Relaxed crystal structures

CuZnAs (F-43m), relaxed in HSE06:
{"group": "F-43m", "cell": {"a": 5.888}, "sites": [["Cu", "4a", 0, 0, 0], ["Zn", "4b", 0.5, 0.5, 0.5], ["As", "4c", 0.25, 0.25, 0.25]]}

CuZnP (F-43m), relaxed in HSE06:
{"group": "F-43m", "cell": {"a": 5.68}, "sites": [["Cu", "4a", 0, 0, 0], ["Zn", "4b", 0.5, 0.5, 0.5], ["P", "4c", 0.25, 0.25, 0.25]]}

MgZnSi (F-43m), relaxed in HSE06:
{"group": "F-43m", "cell": {"a": 6.098}, "sites": [["Mg", "4a", 0, 0, 0], ["Zn", "4b", 0.5, 0.5, 0.5], ["Si", "4c", 0.25, 0.25, 0.25]]}

CaZnSi (F-43m), relaxed in HSE06:
{"group": "F-43m", "cell": {"a": 6.471}, "sites": [["Ca", "4a", 0, 0, 0], ["Zn", "4b", 0.5, 0.5, 0.5], ["Si", "4c", 0.25, 0.25, 0.25]]}

AgZnP (F-43m), relaxed in HSE06:
{"group": "F-43m", "cell": {"a": 5.99}, "sites": [["Ag", "4a", 0, 0, 0], ["Zn", "4b", 0.5, 0.5, 0.5], ["P", "4c", 0.25, 0.25, 0.25]]}

NbAuZn (F-43m), relaxed in HSE06:
{"group": "F-43m", "cell": {"a": 6.085}, "sites": [["Nb", "4a", 0, 0, 0], ["Zn", "4b", 0.5, 0.5, 0.5], ["Au", "4c", 0.25, 0.25, 0.25]]}

CaZnSn (F-43m), relaxed in HSE06:
{"group": "F-43m", "cell": {"a": 6.902}, "sites": [["Ca", "4a", 0, 0, 0], ["Zn", "4b", 0.5, 0.5, 0.5], ["Sn", "4c", 0.25, 0.25, 0.25]]}

LiZnSb (F-43m), relaxed in HSE06:
{"group": "F-43m", "cell": {"a": 6.273}, "sites": [["Li", "4a", 0, 0, 0], ["Sb", "4b", 0.5, 0.5, 0.5], ["Zn", "4c", 0.25, 0.25, 0.25]]}

CaZnSi (F-43m), relaxed in HSE06:
{"group": "F-43m", "cell": {"a": 6.342}, "sites": [["Ca", "4a", 0, 0, 0], ["Si", "4b", 0.5, 0.5, 0.5], ["Zn", "4c", 0.25, 0.25, 0.25]]}

NaZnSb (F-43m), relaxed in HSE06:
{"group": "F-43m", "cell": {"a": 6.552}, "sites": [["Na", "4a", 0, 0, 0], ["Sb", "4b", 0.5, 0.5, 0.5], ["Zn", "4c", 0.25, 0.25, 0.25]]}

MgZnSi (F-43m), relaxed in HSE06:
{"group": "F-43m", "cell": {"a": 5.993}, "sites": [["Mg", "4a", 0, 0, 0], ["Si", "4b", 0.5, 0.5, 0.5], ["Zn", "4c", 0.25, 0.25, 0.25]]}

CuZnSb (F-43m), relaxed in HSE06:
{"group": "F-43m", "cell": {"a": 6.178}, "sites": [["Cu", "4a", 0, 0, 0], ["Sb", "4b", 0.5, 0.5, 0.5], ["Zn", "4c", 0.25, 0.25, 0.25]]}
